Relaxed structures: CuPd(110) on TiN(110) (rock salt structure)

The metal film is strained to fit the substrate, and the learned potential PET-MAD placed it. DFT then relaxed the substrate's upper half and the film's two nearest planes, with the rest of the film rigid.

The substrate's slab alone (18 N and 18 Ti atoms), relaxed in r2SCAN+rVV10:
36
Lattice="2.9876 4.2251 0 -5.9753 4.2251 0 0 0 26.8732" pbc="T T F"
N -4.482 4.226 5.5
N -1.494 4.226 5.5
N 1.493 4.226 5.5
Ti -1.494 2.112 5.639
Ti 1.494 2.112 5.639
Ti -1.494 6.337 5.639
N -2.988 2.112 6.949
N 0 2.112 6.949
Ti -2.988 4.225 6.859
Ti -0.001 4.225 6.859
Ti 2.987 4.225 6.859
N -2.988 6.338 6.949
Ti -1.494 2.113 8.447
Ti 1.494 2.113 8.447
N -4.481 4.225 8.447
N -1.494 4.225 8.447
N 1.494 4.225 8.447
Ti -1.494 6.338 8.447
N -2.988 2.112 9.946
N 0 2.112 9.946
N -2.988 6.338 9.946
Ti 0 0 9.973
Ti -2.987 4.225 9.973
Ti 0 4.225 9.973
Ti -1.494 2.112 11.543
Ti 1.493 2.112 11.543
N -4.482 4.225 11.46
N -1.494 4.225 11.46
N 1.494 4.225 11.46
Ti -1.494 6.337 11.543
Ti -2.988 4.224 12.769
Ti 0 4.224 12.769
Ti 2.987 4.224 12.769
N -2.988 2.112 12.902
N 0 2.112 12.902
N -2.988 6.337 12.902

The strained film alone (12 Cu and 12 Pd atoms), relaxed in r2SCAN+rVV10:
24
Lattice="2.9876 4.2251 0 -5.9753 4.2251 0 0 0 26.8732" pbc="T T F"
Cu -0.393 1.314 15.233
Pd 1.101 3.426 15.239
Cu -1.389 4.131 15.233
Pd -3.879 4.835 15.239
Pd 0.105 6.243 15.239
Cu -2.385 6.947 15.233
Pd -0.892 2.722 17.301
Cu -3.381 3.426 17.295
Cu 0.602 4.835 17.295
Pd -1.888 5.539 17.301
Cu -4.377 6.243 17.295
Pd -2.883 8.356 17.301
Cu -0.392 1.316 19.381
Pd 1.102 3.428 19.381
Cu -1.388 4.132 19.381
Pd -3.877 4.837 19.381
Pd 0.106 6.245 19.381
Cu -2.383 6.949 19.381
Pd -0.89 2.724 21.478
Cu -3.379 3.428 21.478
Cu 0.604 4.837 21.478
Pd -1.886 5.541 21.478
Cu -4.375 6.245 21.478
Pd -2.881 8.357 21.478
